Relaxed structures from a DFT study of N2H4 adsorbed on Ru(0001) precovered with 1.3 PhEt per nm²

They can include metastable forms and reference structures, such as a clean host or a free molecule. Learned potentials proposed many of the starting structures, and made any amorphous part.

A slab (C16H24N2Ru100), relaxed in rev-vdW-DF2 with the first 50 atoms held:
142
Lattice="13.5531 0 0 -6.7765 11.7373 0 0 0 25" pbc="T T F"
Ru 0 1.565 6
Ru 2.711 1.565 6
Ru 5.421 1.565 6
Ru 8.132 1.565 6
Ru 10.842 1.565 6
Ru -1.355 3.912 6
Ru 1.355 3.912 6
Ru 4.066 3.912 6
Ru 6.777 3.912 6
Ru 9.487 3.912 6
Ru -2.711 6.26 6
Ru 0 6.26 6
Ru 2.711 6.26 6
Ru 5.421 6.26 6
Ru 8.132 6.26 6
Ru -4.066 8.607 6
Ru -1.355 8.607 6
Ru 1.355 8.607 6
Ru 4.066 8.607 6
Ru 6.776 8.607 6
Ru -5.421 10.955 6
Ru -2.711 10.955 6
Ru 0 10.955 6
Ru 2.711 10.955 6
Ru 5.421 10.955 6
Ru 1.355 0.782 8.138
Ru 4.066 0.782 8.138
Ru 6.777 0.782 8.138
Ru 9.487 0.782 8.138
Ru 12.198 0.782 8.138
Ru 0 3.13 8.138
Ru 2.711 3.13 8.138
Ru 5.421 3.13 8.138
Ru 8.132 3.13 8.138
Ru 10.843 3.13 8.138
Ru -1.355 5.477 8.138
Ru 1.355 5.477 8.138
Ru 4.066 5.477 8.138
Ru 6.777 5.477 8.138
Ru 9.487 5.477 8.138
Ru -2.711 7.825 8.138
Ru 0 7.825 8.138
Ru 2.711 7.825 8.138
Ru 5.421 7.825 8.138
Ru 8.132 7.825 8.138
Ru -4.066 10.172 8.138
Ru -1.355 10.172 8.138
Ru 1.355 10.172 8.138
Ru 4.066 10.172 8.138
Ru 6.777 10.172 8.138
Ru 2.709 1.568 10.247
Ru 9.484 3.911 10.244
Ru 0.002 1.566 10.266
Ru 5.418 1.568 10.261
Ru 8.134 1.561 10.276
Ru 10.843 1.56 10.273
Ru -1.357 3.917 10.287
Ru 1.359 3.907 10.285
Ru 4.062 3.903 10.281
Ru 6.775 3.917 10.289
Ru -2.71 6.255 10.273
Ru 0 6.258 10.289
Ru 2.706 6.259 10.263
Ru 5.418 6.26 10.29
Ru 8.127 6.251 10.281
Ru -4.065 8.61 10.271
Ru -1.358 8.605 10.271
Ru 1.356 8.605 10.267
Ru 4.064 8.606 10.275
Ru 6.771 8.609 10.279
Ru -5.418 10.947 10.271
Ru -2.714 10.956 10.281
Ru -0.004 10.957 10.261
Ru 2.716 10.953 10.28
Ru 5.427 10.955 10.264
Ru 12.199 0.739 12.321
Ru 6.791 0.752 12.319
Ru 0.003 3.14 12.339
Ru 5.419 3.139 12.344
Ru -1.325 5.486 12.348
Ru 1.35 5.506 12.329
Ru 4.073 5.517 12.336
Ru -2.748 7.837 12.308
Ru 2.734 7.831 12.335
Ru 5.422 7.83 12.344
Ru 8.121 7.861 12.331
Ru -4.082 10.121 12.339
Ru 1.399 10.204 12.309
Ru 4.074 10.178 12.342
Ru 6.751 10.151 12.335
Ru 9.495 0.732 12.352
Ru 1.331 0.762 12.368
Ru 4.092 0.772 12.355
Ru 8.098 3.104 12.365
Ru 10.875 3.107 12.364
Ru 6.723 5.505 12.357
Ru 9.488 5.517 12.411
Ru -0.003 7.832 12.374
Ru -1.321 10.151 12.374
Ru 2.704 3.194 12.457
C 3.96 2.386 14.403
C 8.245 4.625 14.432
C 10.712 4.649 14.444
C 2.654 0.271 14.478
C 3.936 0.933 14.482
C 1.433 1.024 14.51
C 1.508 2.477 14.467
C 9.504 2.484 14.452
C 8.241 3.179 14.505
C 10.749 3.205 14.508
N -0.135 8.455 14.489
N -1.086 9.572 14.503
C 2.763 3.182 14.607
C 9.471 5.392 14.552
H 9.516 1.42 14.734
H 4.907 2.874 14.692
H 7.315 5.141 14.721
H -1.921 5.182 14.737
H 1.147 5.54 14.704
H 0.807 8.845 14.661
H 0.595 3.02 14.753
H -2.01 9.188 14.751
H -4.169 10.951 14.774
H 4.793 0.437 14.946
H 0.536 0.56 14.93
H 7.377 2.671 14.939
H 11.626 2.712 14.938
H 3.669 5.101 14.942
H -3.223 7.279 15.064
H 8.567 7.272 15.068
H -0.363 7.766 15.221
H -0.798 10.278 15.197
C 2.907 4.454 15.426
C 9.45 6.67 15.356
C 1.635 5.257 15.662
H 1.872 6.191 16.194
H 0.897 4.697 16.259
H 3.33 4.167 16.409
C 9.451 6.411 16.868
H -3.213 5.837 17.173
H 8.563 5.833 17.167
H -4.112 7.357 17.431

A slab (C16H24N2Ru100), relaxed in rev-vdW-DF2 with the first 50 atoms held:
142
Lattice="13.5531 0 0 -6.7765 11.7373 0 0 0 25" pbc="T T F"
Ru 0 1.565 6
Ru 2.711 1.565 6
Ru 5.421 1.565 6
Ru 8.132 1.565 6
Ru 10.842 1.565 6
Ru -1.355 3.912 6
Ru 1.355 3.912 6
Ru 4.066 3.912 6
Ru 6.777 3.912 6
Ru 9.487 3.912 6
Ru -2.711 6.26 6
Ru 0 6.26 6
Ru 2.711 6.26 6
Ru 5.421 6.26 6
Ru 8.132 6.26 6
Ru -4.066 8.607 6
Ru -1.355 8.607 6
Ru 1.355 8.607 6
Ru 4.066 8.607 6
Ru 6.776 8.607 6
Ru -5.421 10.955 6
Ru -2.711 10.955 6
Ru 0 10.955 6
Ru 2.711 10.955 6
Ru 5.421 10.955 6
Ru 1.355 0.782 8.138
Ru 4.066 0.782 8.138
Ru 6.777 0.782 8.138
Ru 9.487 0.782 8.138
Ru 12.198 0.782 8.138
Ru 0 3.13 8.138
Ru 2.711 3.13 8.138
Ru 5.421 3.13 8.138
Ru 8.132 3.13 8.138
Ru 10.843 3.13 8.138
Ru -1.355 5.477 8.138
Ru 1.355 5.477 8.138
Ru 4.066 5.477 8.138
Ru 6.777 5.477 8.138
Ru 9.487 5.477 8.138
Ru -2.711 7.825 8.138
Ru 0 7.825 8.138
Ru 2.711 7.825 8.138
Ru 5.421 7.825 8.138
Ru 8.132 7.825 8.138
Ru -4.066 10.172 8.138
Ru -1.355 10.172 8.138
Ru 1.355 10.172 8.138
Ru 4.066 10.172 8.138
Ru 6.777 10.172 8.138
Ru 10.841 1.565 10.246
Ru -4.062 8.611 10.243
Ru -0.001 1.569 10.274
Ru 2.715 1.564 10.259
Ru 5.423 1.562 10.288
Ru 8.132 1.565 10.276
Ru -1.351 3.911 10.276
Ru 1.361 3.918 10.275
Ru 4.062 3.914 10.26
Ru 6.774 3.908 10.286
Ru 9.484 3.907 10.292
Ru -2.708 6.258 10.26
Ru -0.004 6.26 10.267
Ru 2.71 6.268 10.278
Ru 5.42 6.262 10.26
Ru 8.139 6.26 10.272
Ru -1.357 8.611 10.275
Ru 1.357 8.607 10.285
Ru 4.065 8.607 10.281
Ru 6.779 8.611 10.279
Ru -5.421 10.949 10.264
Ru -2.712 10.947 10.279
Ru -0.001 10.957 10.281
Ru 2.716 10.957 10.282
Ru 5.416 10.956 10.291
Ru 1.383 0.809 12.319
Ru 4.062 0.81 12.328
Ru 6.74 0.769 12.334
Ru 2.672 3.095 12.31
Ru 0.054 3.159 12.348
Ru -1.312 5.486 12.323
Ru 1.329 5.486 12.333
Ru 6.805 5.482 12.306
Ru 9.48 5.469 12.334
Ru 0.039 7.806 12.333
Ru 2.707 7.838 12.343
Ru 5.401 7.826 12.328
Ru 1.324 10.139 12.332
Ru 6.767 10.165 12.338
Ru 9.444 0.756 12.414
Ru 12.231 0.77 12.368
Ru 5.407 3.136 12.388
Ru 8.101 3.16 12.358
Ru 10.848 3.162 12.365
Ru 4.076 5.475 12.375
Ru -2.673 7.802 12.373
Ru 8.112 7.811 12.366
Ru 4.075 10.116 12.361
Ru -4.063 10.224 12.416
Ru -1.316 10.193 12.358
C 10.773 0.08 14.429
C 9.55 2.216 14.44
C -5.26 9.395 14.442
C -2.795 9.414 14.425
C 12.039 0.783 14.509
C 12.03 2.222 14.474
C 10.793 2.957 14.508
N 5.161 3.747 14.5
N 4.214 4.873 14.476
C -4.007 7.253 14.484
C 8.286 7.949 14.511
C -2.761 7.969 14.516
C 9.506 0.773 14.554
C -4.034 10.16 14.553
H 8.634 2.76 14.728
H 6.088 4.126 14.747
H 3.275 4.497 14.682
H -1.869 9.949 14.703
H 7.361 9.905 14.736
H 4.001 10.751 14.711
H -0.604 2.75 14.764
H 9.549 6.194 14.775
H 12.898 0.27 14.95
H 10.789 3.958 14.946
H 7.41 7.448 14.931
H -1.872 7.487 14.931
H 1.862 0.325 15.025
H 3.624 0.319 15.018
H 7.416 0.585 15
H 1.523 10.794 15.009
H 4.87 3.038 15.188
H 4.467 5.587 15.173
C 8.374 0.12 15.311
C -4.034 11.459 15.324
C 8.551 0.228 16.831
C -4.027 11.236 16.842
H 8.599 1.28 17.151
H -4.912 10.663 17.161
H -3.133 10.674 17.153
H 2.704 11.473 17.155
H 2.744 0.458 17.382
H 0.936 11.485 17.358

A slab (C16H24N2Ru100), relaxed in rev-vdW-DF2 with the first 50 atoms held:
142
Lattice="13.5531 0 0 -6.7765 11.7373 0 0 0 25" pbc="T T F"
Ru 0 1.565 6
Ru 2.711 1.565 6
Ru 5.421 1.565 6
Ru 8.132 1.565 6
Ru 10.842 1.565 6
Ru -1.355 3.912 6
Ru 1.355 3.912 6
Ru 4.066 3.912 6
Ru 6.777 3.912 6
Ru 9.487 3.912 6
Ru -2.711 6.26 6
Ru 0 6.26 6
Ru 2.711 6.26 6
Ru 5.421 6.26 6
Ru 8.132 6.26 6
Ru -4.066 8.607 6
Ru -1.355 8.607 6
Ru 1.355 8.607 6
Ru 4.066 8.607 6
Ru 6.776 8.607 6
Ru -5.421 10.955 6
Ru -2.711 10.955 6
Ru 0 10.955 6
Ru 2.711 10.955 6
Ru 5.421 10.955 6
Ru 1.355 0.782 8.138
Ru 4.066 0.782 8.138
Ru 6.777 0.782 8.138
Ru 9.487 0.782 8.138
Ru 12.198 0.782 8.138
Ru 0 3.13 8.138
Ru 2.711 3.13 8.138
Ru 5.421 3.13 8.138
Ru 8.132 3.13 8.138
Ru 10.843 3.13 8.138
Ru -1.355 5.477 8.138
Ru 1.355 5.477 8.138
Ru 4.066 5.477 8.138
Ru 6.777 5.477 8.138
Ru 9.487 5.477 8.138
Ru -2.711 7.825 8.138
Ru 0 7.825 8.138
Ru 2.711 7.825 8.138
Ru 5.421 7.825 8.138
Ru 8.132 7.825 8.138
Ru -4.066 10.172 8.138
Ru -1.355 10.172 8.138
Ru 1.355 10.172 8.138
Ru 4.066 10.172 8.138
Ru 6.777 10.172 8.138
Ru 5.418 6.261 10.243
Ru -2.709 10.956 10.246
Ru -0.004 1.566 10.284
Ru 2.705 1.566 10.275
Ru 5.423 1.559 10.291
Ru 8.131 1.561 10.286
Ru 10.841 1.567 10.273
Ru -1.36 3.91 10.269
Ru 1.353 3.919 10.259
Ru 4.068 3.914 10.267
Ru 6.77 3.912 10.277
Ru 9.49 3.915 10.255
Ru -2.706 6.259 10.288
Ru -0.001 6.261 10.286
Ru 2.718 6.261 10.278
Ru 8.132 6.261 10.274
Ru -4.056 8.606 10.291
Ru -1.36 8.61 10.276
Ru 1.352 8.608 10.281
Ru 4.066 8.604 10.271
Ru 6.777 8.609 10.261
Ru -5.424 10.961 10.277
Ru -0.004 10.959 10.283
Ru 2.716 10.956 10.277
Ru 5.418 10.953 10.264
Ru 1.307 0.81 12.347
Ru 9.495 0.784 12.342
Ru 12.198 0.772 12.34
Ru 0.012 3.115 12.324
Ru 2.668 3.142 12.322
Ru 5.43 3.118 12.341
Ru 8.161 3.106 12.331
Ru 10.819 3.113 12.327
Ru 1.347 5.464 12.324
Ru 9.503 5.467 12.324
Ru 0.042 7.81 12.33
Ru 2.675 7.843 12.348
Ru 8.142 7.814 12.332
Ru 1.4 10.157 12.332
Ru 4.068 10.21 12.329
Ru 6.745 10.203 12.32
Ru 4.059 0.812 12.368
Ru 6.821 0.813 12.351
Ru -1.346 5.459 12.406
Ru 4.029 5.451 12.411
Ru 6.81 5.459 12.367
Ru -2.727 7.787 12.357
Ru 5.423 7.864 12.37
Ru -4.098 10.158 12.361
Ru -1.3 10.153 12.444
C 5.366 4.813 14.436
C 4.163 6.966 14.434
C -2.7 9.461 14.408
C 4.177 0.588 14.508
C 4.104 5.521 14.549
C 6.638 5.501 14.514
C 6.642 6.939 14.471
C 5.412 7.69 14.513
C -3.938 10.211 14.498
C -1.383 11.531 14.471
C -3.868 11.648 14.472
N -1.34 5.362 14.594
C -1.404 10.092 14.594
H 5.366 3.751 14.732
H 3.251 7.518 14.719
H -2.761 8.394 14.691
H 1.461 10.322 14.713
H 6.321 0.312 14.754
H 2.012 0.474 14.766
H 7.57 7.452 14.763
H 0.081 3.991 14.864
H 7.499 4.973 14.93
H -2.312 5.491 14.9
H -0.175 8.36 14.888
H 5.414 8.698 14.935
H -4.819 9.734 14.934
H 4.226 1.586 14.952
H -1.424 3.409 14.978
H 2.859 3.838 15.031
H 2.027 5.396 15.032
H -0.811 6.166 14.953
N -0.833 4.189 15.312
C 2.972 4.899 15.331
C -0.37 9.327 15.405
C 0.955 10.029 15.658
H 1.648 9.363 16.193
H 0.832 10.944 16.256
H -0.832 9.072 16.38
C 3.171 5.009 16.848
H 4.094 4.498 17.163
H 3.248 6.062 17.159
H 2.327 4.554 17.387

A slab (C16H24N2Ru100), relaxed in rev-vdW-DF2 with the first 50 atoms held:
142
Lattice="13.5531 0 0 -6.7765 11.7373 0 0 0 25" pbc="T T F"
Ru 0 1.565 6
Ru 2.711 1.565 6
Ru 5.421 1.565 6
Ru 8.132 1.565 6
Ru 10.842 1.565 6
Ru -1.355 3.912 6
Ru 1.355 3.912 6
Ru 4.066 3.912 6
Ru 6.777 3.912 6
Ru 9.487 3.912 6
Ru -2.711 6.26 6
Ru 0 6.26 6
Ru 2.711 6.26 6
Ru 5.421 6.26 6
Ru 8.132 6.26 6
Ru -4.066 8.607 6
Ru -1.355 8.607 6
Ru 1.355 8.607 6
Ru 4.066 8.607 6
Ru 6.776 8.607 6
Ru -5.421 10.955 6
Ru -2.711 10.955 6
Ru 0 10.955 6
Ru 2.711 10.955 6
Ru 5.421 10.955 6
Ru 1.355 0.782 8.138
Ru 4.066 0.782 8.138
Ru 6.777 0.782 8.138
Ru 9.487 0.782 8.138
Ru 12.198 0.782 8.138
Ru 0 3.13 8.138
Ru 2.711 3.13 8.138
Ru 5.421 3.13 8.138
Ru 8.132 3.13 8.138
Ru 10.843 3.13 8.138
Ru -1.355 5.477 8.138
Ru 1.355 5.477 8.138
Ru 4.066 5.477 8.138
Ru 6.777 5.477 8.138
Ru 9.487 5.477 8.138
Ru -2.711 7.825 8.138
Ru 0 7.825 8.138
Ru 2.711 7.825 8.138
Ru 5.421 7.825 8.138
Ru 8.132 7.825 8.138
Ru -4.066 10.172 8.138
Ru -1.355 10.172 8.138
Ru 1.355 10.172 8.138
Ru 4.066 10.172 8.138
Ru 6.777 10.172 8.138
Ru 2.709 1.565 10.246
Ru 9.485 3.912 10.245
Ru 0.002 1.565 10.266
Ru 5.422 1.566 10.258
Ru 8.135 1.56 10.278
Ru 10.842 1.561 10.276
Ru -1.358 3.917 10.287
Ru 1.356 3.909 10.283
Ru 4.071 3.911 10.272
Ru 6.779 3.917 10.29
Ru -2.708 6.257 10.274
Ru 0.005 6.256 10.289
Ru 2.709 6.261 10.261
Ru 5.421 6.262 10.287
Ru 8.13 6.253 10.28
Ru -4.065 8.613 10.272
Ru -1.359 8.605 10.27
Ru 1.356 8.604 10.269
Ru 4.064 8.605 10.275
Ru 6.771 8.611 10.28
Ru -5.415 10.956 10.278
Ru -2.715 10.959 10.284
Ru -0.004 10.958 10.261
Ru 2.715 10.952 10.279
Ru 5.427 10.956 10.265
Ru 12.186 0.74 12.321
Ru 6.783 0.753 12.321
Ru 0.004 3.139 12.346
Ru 5.422 3.143 12.333
Ru 1.353 5.502 12.332
Ru 4.071 5.513 12.332
Ru -2.749 7.839 12.309
Ru 2.731 7.821 12.339
Ru 5.421 7.826 12.343
Ru 8.121 7.861 12.331
Ru -4.08 10.123 12.346
Ru 6.749 10.143 12.333
Ru 1.399 10.204 12.309
Ru 4.068 10.172 12.338
Ru 9.49 0.73 12.351
Ru 1.312 0.754 12.415
Ru 4.091 0.777 12.362
Ru 8.1 3.101 12.37
Ru 10.871 3.11 12.364
Ru 2.721 3.171 12.377
Ru -1.312 5.483 12.35
Ru 6.723 5.504 12.358
Ru 9.489 5.521 12.412
Ru 0.001 7.827 12.375
Ru -1.319 10.149 12.375
C 2.597 0.177 14.442
C 1.322 2.285 14.423
C 8.212 4.647 14.426
C 10.677 4.657 14.448
C 3.852 0.906 14.491
C 3.801 2.353 14.475
C 9.454 2.499 14.462
C 2.549 3.051 14.522
C 8.2 3.203 14.511
C 10.707 3.212 14.508
N -0.137 8.45 14.486
N -1.079 9.578 14.502
C 1.315 0.838 14.553
C 9.443 5.407 14.553
H 9.459 1.437 14.745
H 0.396 2.811 14.713
H -1.952 5.182 14.742
H 7.283 5.171 14.709
H 0.807 8.827 14.673
H -4.159 10.851 14.733
H 4.703 2.902 14.779
H -2.003 9.204 14.766
H 7.325 2.701 14.932
H 2.51 4.066 14.922
H 4.717 0.435 14.968
H 12.773 0.576 14.954
H 11.574 2.719 14.954
H 6.939 10.828 15.03
H -3.24 7.288 15.071
H 8.55 7.298 15.05
H -0.38 7.754 15.205
H -0.776 10.287 15.184
C 0.19 0.164 15.301
C 9.423 6.688 15.353
C 0.319 0.325 16.822
C 9.4 6.434 16.866
H 0.315 1.387 17.11
H -3.273 5.853 17.185
H 8.502 5.867 17.154
H -5.516 11.62 17.184
H 6.263 11.563 17.34
H -4.16 7.382 17.425
